Relaxed surfaces of Tl3Pd5 (Cmcm)

Miller indices refer to the conventional cell with roughly a = 13.4 Å, b = 7.7 Å, c = 5.7 Å. A slab's termination, or an adsorbate's site, needn't be the most stable one. Unless it was free, the lattice is the bulk crystal's, which may come from another functional.

A (100) slab (20 Pd and 12 Tl atoms), relaxed in r2SCAN:
32
Lattice="5.6879 0 0 0 7.7587 0 0 0 25.6498" pbc="T T F"
Pd 0 0 7.335
Pd 2.844 0 7.335
Tl 1.422 2.402 7.29
Tl 4.266 5.356 7.29
Pd 4.266 2.563 7.398
Pd 1.422 5.195 7.398
Pd 0 3.879 9.446
Pd 2.844 3.879 9.446
Tl 4.266 0.921 9.533
Tl 1.422 6.838 9.533
Tl 1.422 2.436 11.453
Tl 4.266 5.323 11.453
Pd 4.266 2.585 11.653
Pd 1.422 5.174 11.653
Pd 0 0 11.804
Pd 2.844 0 11.804
Pd 0 3.879 13.846
Pd 2.844 3.879 13.846
Pd 1.422 1.294 13.997
Pd 4.266 6.464 13.997
Tl 4.266 1.443 14.197
Tl 1.422 6.315 14.197
Tl 1.422 2.959 16.116
Tl 4.266 4.8 16.116
Pd 0 0 16.204
Pd 2.844 0 16.204
Pd 1.422 1.316 18.252
Pd 0 3.879 18.315
Pd 2.844 3.879 18.315
Pd 4.266 6.443 18.252
Tl 4.266 1.477 18.36
Tl 1.422 6.282 18.36

A (310) slab (30 Pd and 18 Tl atoms), relaxed in r2SCAN:
48
Lattice="5.6879 0 0 0 13.4151 0 0 0 25.0502" pbc="T T F"
Tl 4.266 6.735 7.234
Tl 4.266 11.054 7.152
Pd 1.422 6.785 7.496
Pd 1.422 2.213 7.632
Tl 4.266 2.249 7.668
Pd 0.005 4.511 8.615
Pd 2.839 4.511 8.615
Pd 2.864 0.014 8.655
Pd 5.667 0.014 8.655
Pd 2.869 8.855 8.741
Pd 5.663 8.855 8.741
Tl 1.422 11.161 9.436
Pd 4.266 11.184 9.899
Pd 4.266 6.652 10.007
Tl 1.422 6.454 10.144
Tl 1.422 2.594 10.232
Tl 4.266 0.24 11.131
Tl 4.266 4.171 11.098
Pd 1.422 13.4 11.132
Pd 1.422 9.02 11.218
Tl 4.266 8.964 11.507
Pd 0 6.731 12.525
Pd 2.844 6.731 12.525
Pd 0.008 11.253 12.455
Pd 2.836 11.253 12.455
Pd 2.852 2.208 12.596
Pd 5.68 2.208 12.596
Tl 1.422 4.498 13.544
Pd 4.266 4.441 13.832
Pd 4.266 0.062 13.918
Tl 1.422 13.222 13.919
Tl 1.422 9.291 13.952
Tl 4.266 10.868 14.818
Tl 4.266 7.008 14.907
Pd 1.422 6.81 15.043
Pd 1.422 2.277 15.151
Tl 4.266 2.301 15.615
Pd 0.025 4.607 16.309
Pd 2.819 4.607 16.309
Pd 0.02 0.033 16.395
Pd 2.823 0.033 16.395
Pd 2.849 8.951 16.436
Pd 5.683 8.951 16.436
Tl 1.422 11.213 17.382
Pd 4.266 11.248 17.418
Pd 4.266 6.676 17.554
Tl 1.422 6.727 17.817
Tl 1.422 2.408 17.899

A (010) slab (30 Pd and 18 Tl atoms), relaxed in r2SCAN:
48
Lattice="5.6879 0 0 0 13.345 0 0 0 25.0439" pbc="T T F"
Tl 1.422 4.507 7.173
Tl 1.422 8.838 7.173
Pd 4.266 4.489 7.448
Pd 4.266 8.856 7.448
Tl 1.422 0 7.781
Pd 0.007 6.673 8.547
Pd 2.837 6.673 8.547
Pd 0.008 2.351 8.666
Pd 2.836 2.351 8.666
Pd 0.008 10.994 8.666
Pd 2.836 10.994 8.666
Tl 4.266 0 9.356
Pd 1.422 4.557 9.97
Pd 1.422 8.788 9.97
Tl 4.266 4.726 10.118
Tl 4.266 8.619 10.118
Tl 1.422 2.003 11.104
Pd 4.266 2.105 11.149
Pd 4.266 11.24 11.149
Tl 1.422 11.342 11.104
Tl 1.422 6.673 11.652
Pd 0 0 12.522
Pd 2.844 0 12.522
Pd 0 4.324 12.522
Pd 2.844 4.324 12.522
Pd 0 9.021 12.522
Pd 2.844 9.021 12.522
Tl 4.266 6.673 13.392
Tl 4.266 2.003 13.94
Pd 1.422 2.105 13.894
Pd 1.422 11.24 13.894
Tl 4.266 11.342 13.94
Tl 1.422 4.726 14.926
Tl 1.422 8.619 14.926
Pd 4.266 4.557 15.073
Pd 4.266 8.788 15.073
Tl 1.422 0 15.688
Pd 2.852 2.351 16.378
Pd 5.68 2.351 16.378
Pd 2.852 10.994 16.378
Pd 5.68 10.994 16.378
Pd 2.851 6.673 16.497
Pd 5.681 6.673 16.497
Tl 4.266 0 17.262
Pd 1.422 4.489 17.596
Pd 1.422 8.856 17.596
Tl 4.266 4.507 17.871
Tl 4.266 8.838 17.871
